Relaxed point defects in Al4CO4 (P21)

Each is one defect in a periodic cell, named by the atoms that it adds and removes. Nearby atoms may have rearranged, and its site needn't be the most stable one. Unless it was free, the lattice is the bulk crystal's, which may come from another functional.

One interstitial He atom (Al8C2HeO8), relaxed in r2SCAN with the lattice free:
19
Lattice="-0.0029 -5.1197 0.0091 -5.428 -0.003 -0.0337 2.6636 0.0154 -7.7737" pbc="T T T"
Al 0.771 -2.46 -7.757
Al -0.936 -5.007 -7.74
O 0.678 -0.68 -7.516
O 1.256 -3.327 -6.299
O -1.949 -0.042 -6.284
Al 1.655 -5.084 -6.112
He -1.971 -2.406 -6.086
Al -0.98 -5.108 -4.626
Al 0.849 -2.646 -4.579
C 0.768 -0.732 -4.643
O -0.811 -3.357 -4.263
O -1.973 -0.788 -3.393
C -3.569 -3.291 -3.091
Al -1.827 -2.557 -3.054
Al -3.663 -0.09 -3.138
Al -4.481 -2.54 -1.618
O -0.861 -2.691 -1.422
O -4.152 -0.759 -1.423
O -3.492 -3.255 -0.248
